Relaxed structures: Pm-3m YPt3(100) on P-43m Cu3TaTe4(100)

4 cells of YPt3(100) on 2 of Cu3TaTe4(100), with [011] along [001]; the film is strained by +2.2% and +2.2% in the plane and −2.2% along its normal. The learned potential PET-MAD placed the film on the substrate, for up to three pairs of terminations. DFT then relaxed up to 6 Å on each side of the interface, with the rest of the substrate held and the rest of the film rigid, and the same atoms of each slab alone.

The interface (24 Cu, 36 Pt, 8 Ta, 32 Te and 12 Y atoms), relaxed in r2SCAN+rVV10:
112
Lattice="0 5.9073 0 -11.8146 0 0 0 0 48" pbc="T T F"
Cu -2.958 2.953 7.153
Te -10.353 1.448 8.175
Te -4.544 1.391 8.225
Te -7.371 4.463 8.181
Te -1.373 4.515 8.225
Cu -11.797 2.9 9.742
Ta -8.864 2.954 9.716
Cu -5.928 3.001 9.744
Cu -8.869 5.906 9.732
Cu -2.961 5.907 9.744
Ta -2.958 2.953 9.783
Te -7.33 1.423 11.27
Te -1.429 1.41 11.283
Te -10.402 4.48 11.274
Te -4.487 4.492 11.287
Cu -8.861 2.954 12.693
Cu -2.954 2.954 12.693
Te -10.391 1.424 14.117
Te -4.484 1.424 14.117
Te -7.331 4.484 14.117
Te -1.424 4.484 14.117
Cu -8.861 0 15.646
Cu -2.954 0 15.646
Ta -8.861 2.954 15.646
Cu -5.907 2.954 15.646
Ta -2.954 2.954 15.646
Cu 0 2.954 15.646
Te -7.331 1.424 17.176
Te -1.424 1.424 17.176
Te -10.391 4.484 17.176
Te -4.484 4.484 17.176
Cu -8.861 2.954 18.6
Cu -2.954 2.954 18.6
Te -10.391 1.424 20.024
Te -4.484 1.424 20.024
Te -7.331 4.484 20.024
Te -1.424 4.484 20.024
Cu -8.861 0 21.554
Cu -2.954 0 21.554
Ta -8.861 2.954 21.554
Cu -5.907 2.954 21.554
Ta -2.954 2.954 21.554
Cu 0 2.954 21.554
Te -7.331 1.424 23.084
Te -1.424 1.424 23.084
Te -10.391 4.484 23.084
Te -4.484 4.484 23.084
Cu -8.861 2.954 24.507
Cu -2.954 2.954 24.507
Te -10.361 1.389 25.933
Te -4.512 1.466 25.946
Te -7.316 4.523 25.908
Te -1.39 4.509 25.874
Cu -2.894 0.057 27.323
Cu 0 2.936 27.325
Cu -5.878 3.064 27.439
Ta -8.863 2.982 27.499
Ta -2.913 2.981 27.471
Cu -8.848 5.886 27.457
Te -10.517 4.513 28.95
Te -7.264 1.447 28.975
Te -1.366 1.423 28.96
Te -4.362 4.591 28.984
Cu -7.279 4.544 29.123
Pt -8.879 2.981 30.537
Pt -2.892 2.991 30.579
Pt -8.886 0.043 30.675
Pt -5.839 2.989 30.702
Pt -11.793 0.047 30.813
Pt -5.824 0.069 30.786
Pt -2.891 0.06 30.783
Pt -11.794 2.977 30.761
Y -10.28 1.536 32.731
Pt -7.348 1.525 32.694
Pt -1.437 1.528 32.74
Y -4.357 1.559 32.741
Pt -10.296 4.469 32.711
Y -7.374 4.457 32.679
Pt -4.388 4.477 32.72
Y -1.457 4.45 32.731
Pt -11.77 0.043 34.688
Pt -8.812 0.041 34.68
Pt -5.877 0.044 34.67
Pt -2.916 0.045 34.698
Pt -11.768 3.001 34.696
Pt -8.813 3.003 34.681
Pt -5.88 3.007 34.681
Pt -2.914 3.005 34.704
Y -10.299 1.523 36.681
Pt -7.343 1.523 36.663
Y -4.391 1.523 36.681
Pt -1.436 1.523 36.663
Pt -10.297 4.477 36.663
Y -7.345 4.476 36.681
Pt -4.39 4.477 36.663
Y -1.438 4.476 36.681
Pt -11.775 0.048 38.702
Pt -8.82 0.05 38.702
Pt -5.868 0.048 38.702
Pt -2.913 0.05 38.702
Pt -11.774 3.003 38.702
Pt -8.822 3.002 38.702
Pt -5.867 3.003 38.702
Pt -2.914 3.002 38.702
Pt -7.345 1.526 40.523
Pt -1.438 1.526 40.523
Pt -10.299 4.48 40.523
Pt -4.392 4.48 40.523
Y -10.3 1.526 40.805
Y -4.393 1.526 40.805
Y -7.347 4.479 40.805
Y -1.439 4.479 40.805

The strained slab of Pm-3m YPt3(100) alone (36 Pt and 12 Y atoms), relaxed in r2SCAN+rVV10:
48
Lattice="0 5.9073 0 -11.8146 0 0 0 0 23.04" pbc="T T F"
Pt -11.765 0.045 6.527
Pt -8.812 0.045 6.527
Pt -5.858 0.045 6.527
Pt -2.904 0.045 6.527
Pt -11.765 2.998 6.527
Pt -8.811 2.999 6.527
Pt -5.858 2.998 6.527
Pt -2.904 2.999 6.527
Y -10.289 1.521 8.414
Y -4.382 1.521 8.414
Y -7.335 4.475 8.414
Y -1.428 4.475 8.414
Pt -7.336 1.521 8.451
Pt -1.428 1.521 8.451
Pt -10.289 4.475 8.451
Pt -4.382 4.475 8.451
Pt -11.766 0.044 10.419
Pt -8.812 0.044 10.419
Pt -5.858 0.044 10.419
Pt -2.905 0.044 10.419
Pt -11.766 2.998 10.419
Pt -8.812 2.998 10.419
Pt -5.858 2.998 10.419
Pt -2.905 2.998 10.419
Y -10.29 1.52 12.398
Pt -7.334 1.521 12.38
Y -4.382 1.52 12.398
Pt -1.427 1.521 12.38
Pt -10.288 4.474 12.38
Y -7.336 4.474 12.398
Pt -4.381 4.474 12.38
Y -1.428 4.474 12.398
Pt -11.766 0.045 14.419
Pt -8.811 0.047 14.419
Pt -5.859 0.045 14.419
Pt -2.904 0.047 14.419
Pt -11.765 3.001 14.419
Pt -8.813 2.999 14.419
Pt -5.858 3.001 14.419
Pt -2.905 2.999 14.419
Pt -7.336 1.524 16.24
Pt -1.429 1.524 16.24
Pt -10.29 4.477 16.24
Pt -4.383 4.477 16.24
Y -10.291 1.523 16.522
Y -4.384 1.523 16.522
Y -7.338 4.477 16.522
Y -1.43 4.477 16.522

The interface (24 Cu, 36 Pt, 8 Ta, 32 Te and 12 Y atoms), relaxed in r2SCAN+rVV10:
112
Lattice="0 5.9073 0 -11.8146 0 0 0 0 48" pbc="T T F"
Cu -2.958 2.953 6.887
Te -10.353 1.448 7.909
Te -7.371 4.463 7.915
Te -4.544 1.391 7.958
Te -1.373 4.515 7.958
Cu -11.797 2.9 9.476
Ta -8.864 2.954 9.45
Cu -5.928 3.001 9.478
Ta -2.958 2.953 9.517
Cu -8.869 5.906 9.465
Cu -2.961 5.907 9.477
Te -7.33 1.423 11.004
Te -1.429 1.41 11.017
Te -10.402 4.48 11.007
Te -4.487 4.492 11.02
Cu -8.861 2.954 12.426
Cu -2.954 2.954 12.426
Te -10.391 1.424 13.85
Te -4.484 1.424 13.85
Te -7.331 4.484 13.85
Te -1.424 4.484 13.85
Cu -8.861 0 15.38
Cu -2.954 0 15.38
Ta -8.861 2.954 15.38
Cu -5.907 2.954 15.38
Ta -2.954 2.954 15.38
Cu 0 2.954 15.38
Te -7.331 1.424 16.91
Te -1.424 1.424 16.91
Te -10.391 4.484 16.91
Te -4.484 4.484 16.91
Cu -8.861 2.954 18.334
Cu -2.954 2.954 18.334
Te -10.391 1.424 19.758
Te -4.484 1.424 19.758
Te -7.331 4.484 19.758
Te -1.424 4.484 19.758
Cu -8.861 0 21.287
Cu -2.954 0 21.287
Ta -8.861 2.954 21.287
Cu -5.907 2.954 21.287
Ta -2.954 2.954 21.287
Cu 0 2.954 21.287
Te -7.331 1.424 22.817
Te -1.424 1.424 22.817
Te -10.391 4.484 22.817
Te -4.484 4.484 22.817
Cu -8.861 2.954 24.241
Cu -2.954 2.954 24.241
Te -10.441 1.426 25.614
Te -7.301 4.497 25.622
Te -4.477 1.415 25.674
Te -1.446 4.513 25.671
Cu -8.871 0.013 27.097
Ta -8.878 2.963 27.102
Cu -2.958 0.013 27.237
Cu -5.897 2.971 27.172
Ta -2.965 2.968 27.213
Cu -0.026 2.957 27.164
Te -7.274 1.361 28.676
Te -10.477 4.592 28.663
Te -1.441 1.473 28.812
Te -4.481 4.482 28.809
Cu -8.813 3.049 29.737
Y -4.38 1.626 31.149
Y -1.452 4.49 31.157
Y -10.401 1.448 31.308
Pt -7.363 1.67 31.348
Pt -10.276 4.452 31.339
Y -7.246 4.671 31.317
Pt -1.465 1.549 31.386
Pt -4.365 4.574 31.381
Pt -11.804 0.031 33.234
Pt -2.92 0.103 33.223
Pt -5.842 0.176 33.236
Pt -11.81 3.05 33.229
Pt -8.827 3.057 33.231
Pt -5.837 3.063 33.231
Pt -2.919 3.057 33.216
Pt -8.829 0.104 33.252
Y -10.306 1.583 35.243
Pt -7.344 1.582 35.25
Pt -1.438 1.562 35.248
Y -7.347 4.532 35.242
Pt -4.402 4.55 35.249
Y -4.38 1.594 35.256
Pt -10.311 4.53 35.251
Y -1.457 4.52 35.254
Pt -11.78 0.104 37.214
Pt -8.828 0.102 37.213
Pt -5.872 0.104 37.214
Pt -2.921 0.102 37.213
Pt -11.781 3.056 37.213
Pt -8.826 3.058 37.214
Pt -5.874 3.056 37.213
Pt -2.919 3.058 37.214
Y -10.301 1.582 39.224
Pt -7.351 1.581 39.201
Y -4.394 1.582 39.224
Pt -1.444 1.581 39.201
Pt -10.305 4.534 39.201
Y -7.347 4.536 39.224
Pt -4.397 4.534 39.201
Y -1.44 4.536 39.224
Pt -11.776 0.107 41.114
Pt -8.825 0.104 41.114
Pt -5.869 0.107 41.114
Pt -2.918 0.104 41.114
Pt -11.779 3.057 41.114
Pt -8.823 3.061 41.114
Pt -5.872 3.057 41.114
Pt -2.915 3.061 41.114

The strained slab of Pm-3m YPt3(100) alone (36 Pt and 12 Y atoms), relaxed in r2SCAN+rVV10:
48
Lattice="0 5.9073 0 -11.8146 0 0 0 0 23.04" pbc="T T F"
Y -10.314 1.596 6.608
Y -4.406 1.596 6.608
Y -7.36 4.549 6.608
Y -1.453 4.549 6.608
Pt -7.36 1.596 6.849
Pt -1.452 1.596 6.849
Pt -10.313 4.549 6.849
Pt -4.406 4.549 6.849
Pt -11.79 0.119 8.657
Pt -8.837 0.119 8.657
Pt -5.883 0.119 8.657
Pt -2.929 0.119 8.657
Pt -11.79 3.072 8.657
Pt -8.836 3.072 8.657
Pt -5.883 3.072 8.657
Pt -2.929 3.072 8.657
Y -10.313 1.595 10.651
Pt -7.36 1.595 10.652
Y -4.406 1.595 10.651
Pt -1.453 1.595 10.652
Pt -10.314 4.549 10.652
Y -7.359 4.549 10.651
Pt -4.406 4.549 10.652
Y -1.452 4.549 10.651
Pt -11.79 0.119 12.621
Pt -8.838 0.117 12.621
Pt -5.882 0.119 12.621
Pt -2.93 0.117 12.621
Pt -11.791 3.071 12.621
Pt -8.836 3.073 12.621
Pt -5.884 3.071 12.621
Pt -2.929 3.073 12.621
Y -10.311 1.597 14.632
Pt -7.361 1.596 14.609
Y -4.404 1.597 14.632
Pt -1.454 1.596 14.609
Pt -10.315 4.549 14.609
Pt -4.407 4.549 14.609
Y -7.357 4.551 14.632
Y -1.45 4.551 14.632
Pt -11.786 0.122 16.522
Pt -8.835 0.119 16.522
Pt -5.879 0.122 16.522
Pt -2.928 0.119 16.522
Pt -11.789 3.072 16.522
Pt -8.833 3.076 16.522
Pt -5.881 3.072 16.522
Pt -2.925 3.076 16.522
